Relaxed surfaces of CuAl2AsSe2 (I-4m2)

Miller indices refer to the conventional cell with roughly a = 4.0 Å, c = 16.9 Å. A slab's termination, or an adsorbate's site, needn't be the most stable one. Unless it was free, the lattice is the bulk crystal's, which may come from another functional.

A (001) slab (8 Al, 4 As, 4 Cu and 8 Se atoms), relaxed in r2SCAN:
24
Lattice="5.5924 0 0 0 5.5924 0 0 0 31.0466" pbc="T T F"
Cu 0 0 8.294
Se 4.02 1.572 8.406
Se 1.572 4.02 8.406
Al 2.796 0 9.849
Al 0 2.796 9.849
As 1.384 1.384 11.296
As 4.208 4.208 11.296
Al 0 0 12.74
Al 2.796 2.796 12.709
Se 4.189 1.404 14.139
Se 1.404 4.189 14.139
Cu 2.796 0 15.523
Cu 0 2.796 15.523
Se 1.392 1.392 16.908
Se 4.2 4.2 16.908
Al 0 0 18.338
Al 2.796 2.796 18.307
As 4.18 1.412 19.75
As 1.412 4.18 19.75
Al 2.796 0 21.197
Al 0 2.796 21.197
Se 1.224 1.224 22.64
Se 4.368 4.368 22.64
Cu 2.796 2.796 22.752

A (001) slab (4 Al, 2 As, 2 Cu and 4 Se atoms), relaxed in r2SCAN with the first 6 atoms held:
12
Lattice="3.9544 0 0 0 3.9544 0 0 0 29.6614" pbc="T T F"
As 0 1.977 11.297
Al 0 0 12.723
Se 1.977 0 14.138
Cu 1.977 1.977 15.523
Se 0 1.977 16.909
Al 0 0 18.323
Cu 0 0 7.316
Se 1.977 0 8.392
Al 1.977 1.977 9.894
As 1.977 0 19.714
Al 1.977 1.977 21.206
Se 0 1.977 22.566
